Relaxed structures: Fm-3m Pt(111) on P-3m1 BaMg2Sb2(0001)

3 cells of Pt(111) on 1 of BaMg2Sb2(0001), with [11-2] along [11-20]; the film is strained by −0.9% and −0.9% in the plane and +1.4% along its normal. The learned potential PET-MAD placed the film on the substrate, for up to three pairs of terminations. DFT then relaxed up to 6 Å on each side of the interface, with the rest of the substrate held and the rest of the film rigid, and the same atoms of each slab alone.

The interface (3 Ba, 6 Mg, 18 Pt and 6 Sb atoms), relaxed in r2SCAN+rVV10:
33
Lattice="4.7759 0 0 -2.3879 4.136 0 0 0 50.4" pbc="T T F"
Mg 2.384 1.381 7.524
Sb -0.002 2.758 8.057
Ba 0.001 0.003 10.362
Sb 2.388 1.379 12.544
Mg 0 2.757 13.422
Mg 2.388 1.379 15.44
Sb 0 2.757 16.317
Ba 0 0 18.505
Sb 2.388 1.379 20.693
Mg 0 2.757 21.57
Mg 2.388 1.379 23.589
Sb 0 2.757 24.466
Ba 2.388 4.127 26.632
Sb 2.397 1.355 28.846
Mg 0.027 2.736 29.305
Pt 1.02 0.745 31.221
Pt 3.381 2.118 31.348
Pt 1.052 3.538 31.53
Pt 0.281 2.075 33.698
Pt 2.71 3.48 33.712
Pt 2.664 0.725 33.759
Pt 4.304 0.711 36.01
Pt 1.903 2.092 36.002
Pt -0.482 3.462 36.017
Pt 1.123 0.716 38.283
Pt 3.511 2.095 38.283
Pt 1.123 3.474 38.283
Pt 2.715 0.715 40.564
Pt 0.327 2.093 40.564
Pt 2.715 3.472 40.564
Pt 4.305 0.717 42.884
Pt 1.917 2.096 42.884
Pt -0.471 3.474 42.884

The slab of P-3m1 BaMg2Sb2(0001) alone (3 Ba, 6 Mg and 6 Sb atoms), relaxed in r2SCAN+rVV10:
15
Lattice="4.7759 0 0 -2.3879 4.136 0 0 0 35.84" pbc="T T F"
Mg 2.384 1.381 6.933
Sb -0.002 2.758 7.467
Ba 0.001 0.003 9.771
Sb 2.388 1.379 11.954
Mg 0 2.757 12.831
Mg 2.388 1.379 14.849
Sb 0 2.757 15.727
Ba 0 0 17.915
Sb 2.388 1.379 20.103
Mg 0 2.757 20.98
Mg 2.388 1.379 22.998
Sb 0 2.757 23.876
Ba 2.386 4.135 26.061
Sb 2.387 1.374 28.366
Mg -0.003 2.752 28.907

The strained slab of Fm-3m Pt(111) alone (18 Pt atoms), relaxed in r2SCAN+rVV10:
18
Lattice="4.7759 0 0 -2.3879 4.136 0 0 0 25.6" pbc="T T F"
Pt 1.12 0.674 7.089
Pt 3.508 2.053 7.089
Pt 1.12 3.431 7.089
Pt 2.708 0.665 9.396
Pt 0.32 2.043 9.396
Pt 2.708 3.422 9.396
Pt 4.313 0.685 11.671
Pt 1.925 2.064 11.671
Pt -0.463 3.443 11.671
Pt 1.139 0.699 13.94
Pt 3.527 2.077 13.94
Pt 1.139 3.456 13.94
Pt 2.731 0.697 16.221
Pt 0.343 2.075 16.221
Pt 2.731 3.454 16.221
Pt 4.321 0.699 18.541
Pt 1.933 2.078 18.541
Pt -0.455 3.457 18.541
